Relaxed structures: P213 ZrOS(110) on Pm-3m BaSnO3(110)

1 cell of ZrOS(110) on 2 of BaSnO3(110), with [001] along [1-10]; the film is strained by +2.2% and +2.2% in the plane and −1.8% along its normal. The learned potential PET-MAD placed the film on the substrate, for up to three pairs of terminations. DFT then relaxed up to 6 Å on each side of the interface, with the rest of the substrate held and the rest of the film rigid, and the same atoms of each slab alone.

The interface (14 Ba, 62 O, 20 S, 14 Sn and 20 Zr atoms), relaxed in r2SCAN+rVV10:
130
Lattice="0 5.8312 0 -8.2465 0 0 0 0 53.76" pbc="T T F"
O -6.184 4.471 6.953
O -2.061 4.471 6.953
Ba -8.245 5.684 7.962
Ba -4.122 5.684 7.962
O -8.245 2.621 8.105
O -4.122 2.621 8.105
Sn -6.183 2.974 8.202
Sn -2.06 2.974 8.202
O -6.185 1.304 9.401
O -2.061 1.304 9.401
O -6.188 4.23 9.774
O -2.065 4.23 9.774
O -4.124 0.017 11.033
O -0.001 0.017 11.033
Sn -6.185 5.826 11.037
Sn -2.062 5.826 11.037
Ba -4.126 2.889 11.083
Ba -0.003 2.889 11.083
O -6.185 1.458 12.505
O -2.062 1.458 12.505
O -6.185 4.373 12.505
O -2.062 4.373 12.505
Ba -4.123 0 13.963
Ba 0 0 13.963
Sn -6.185 2.916 13.963
O -4.123 2.916 13.963
Sn -2.062 2.916 13.963
O 0 2.916 13.963
O -6.185 1.458 15.421
O -2.062 1.458 15.421
O -6.185 4.373 15.421
O -2.062 4.373 15.421
Sn -6.185 0 16.879
O -4.123 0 16.879
Sn -2.062 0 16.879
O 0 0 16.879
Ba -4.123 2.916 16.879
Ba 0 2.916 16.879
O -6.185 1.458 18.337
O -2.062 1.458 18.337
O -6.185 4.373 18.337
O -2.062 4.373 18.337
Ba -4.123 0 19.794
Ba 0 0 19.794
Sn -6.185 2.916 19.794
O -4.123 2.916 19.794
Sn -2.062 2.916 19.794
O 0 2.916 19.794
O -6.185 1.458 21.252
O -2.062 1.458 21.252
O -6.185 4.373 21.252
O -2.062 4.373 21.252
O -4.131 0.081 22.632
Ba -8.231 2.907 22.636
Sn -2.075 0.015 22.723
Ba -4.12 2.9 22.663
Sn -6.178 5.809 22.73
O 0 5.795 22.761
O -5.943 4.283 24.098
O -2.253 4.388 24.121
O -6.19 1.357 24.287
O -2.135 1.41 24.263
O -8.245 3.081 25.188
Sn -2.018 3.006 25.548
Sn -6.219 2.903 25.611
Ba -4.235 5.795 25.684
Ba -0.066 5.802 25.825
O -4.072 2.677 25.943
O -6.431 4.394 26.887
O -2.592 4.404 27.022
S -1.013 2.246 27.716
S -5.864 1.607 27.951
Zr -3.557 3.079 28.273
O -0.195 5.279 28.441
Zr -7.071 3.885 28.838
O -4.963 4.386 29.02
O -3.082 1.27 29.374
Zr -0.95 0.745 29.732
O -7.936 2.445 30.232
Zr -4.434 0.05 30.309
S -2.349 4.317 30.311
S -7.057 5.296 30.989
S -5.074 2.365 31.558
Zr -7.737 2.913 32.235
S -1.629 1.413 32.264
O -4.256 5.361 32.283
Zr -2.999 3.758 32.841
O -0.97 4.236 33.011
O -7.127 1.322 33.482
Zr -5.081 0.847 33.671
Zr -0.361 0.011 34.203
O -3.799 2.432 34.239
S -6.477 4.337 34.224
S -3.025 5.272 34.894
S -0.956 2.35 35.554
S -5.741 1.421 36.227
Zr -3.611 2.927 36.246
O -0.182 5.341 36.21
Zr -7.142 3.763 36.78
O -5.093 4.236 36.973
O -3.004 1.322 37.444
Zr -0.958 0.847 37.633
Zr -4.485 0.011 38.164
O -7.922 2.432 38.201
S -2.354 4.337 38.186
S -7.148 5.272 38.855
S -5.079 2.35 39.516
S -1.618 1.421 40.188
Zr -7.735 2.927 40.208
O -4.305 5.341 40.172
Zr -3.019 3.763 40.742
O -0.97 4.236 40.935
O -7.127 1.322 41.405
Zr -5.081 0.847 41.595
Zr -0.336 5.824 42.125
O -3.78 2.437 42.153
S -6.49 4.326 42.154
S -3.016 5.298 42.86
S -0.973 2.348 43.429
S -5.705 1.431 44.099
Zr -3.52 2.921 44.164
O -0.163 5.351 44.163
Zr -7.213 3.718 44.83
O -5.089 4.106 44.812
Zr -0.932 0.882 45.502
O -3.012 1.473 45.529
Zr -4.511 5.757 45.767
O -8.029 2.38 46.05
S -2.43 4.512 46.307
S -6.822 5.384 46.805

The strained slab of P213 ZrOS(110) alone (20 O, 20 S and 20 Zr atoms), relaxed in r2SCAN+rVV10:
60
Lattice="0 5.8312 0 -8.2465 0 0 0 0 33.6" pbc="T T F"
S -1.302 2.478 7.223
S -5.688 1.578 7.721
O -0.082 5.299 7.956
Zr -3.595 2.818 8.246
Zr -7.185 3.788 8.503
O -5.112 4.369 8.495
Zr -0.9 0.793 9.169
O -3.028 1.19 9.212
O -7.946 2.436 9.846
Zr -4.598 5.824 9.842
S -2.401 4.342 9.907
S -7.142 5.267 10.584
S -5.096 2.386 11.151
S -1.62 1.42 11.851
Zr -7.768 2.914 11.874
O -4.327 5.361 11.858
Zr -3.025 3.774 12.429
O -0.984 4.241 12.605
O -7.141 1.327 13.075
Zr -5.095 0.852 13.265
Zr -0.375 0.016 13.796
O -3.813 2.437 13.833
S -6.491 4.341 13.817
S -3.038 5.277 14.487
S -0.969 2.355 15.148
S -5.755 1.426 15.82
Zr -3.625 2.932 15.84
O -0.195 5.346 15.803
Zr -7.156 3.768 16.373
O -5.107 4.241 16.567
O -3.017 1.327 17.037
Zr -0.972 0.852 17.226
Zr -4.498 0.016 17.758
O -7.936 2.437 17.795
S -2.367 4.341 17.779
S -7.161 5.277 18.449
S -5.093 2.355 19.109
S -1.631 1.426 19.782
Zr -7.748 2.932 19.802
O -4.319 5.346 19.765
Zr -3.033 3.768 20.335
O -0.984 4.241 20.528
O -7.141 1.327 20.999
Zr -5.095 0.852 21.188
O -3.793 2.442 21.747
S -6.504 4.331 21.748
Zr -0.349 5.829 21.719
S -3.03 5.303 22.454
S -0.986 2.353 23.023
S -5.719 1.436 23.693
Zr -3.534 2.926 23.757
O -0.177 5.356 23.757
Zr -7.226 3.723 24.424
O -5.102 4.112 24.406
Zr -0.946 0.887 25.095
O -3.025 1.478 25.123
Zr -4.524 5.762 25.36
O -8.043 2.385 25.644
S -2.444 4.517 25.901
S -6.835 5.389 26.398
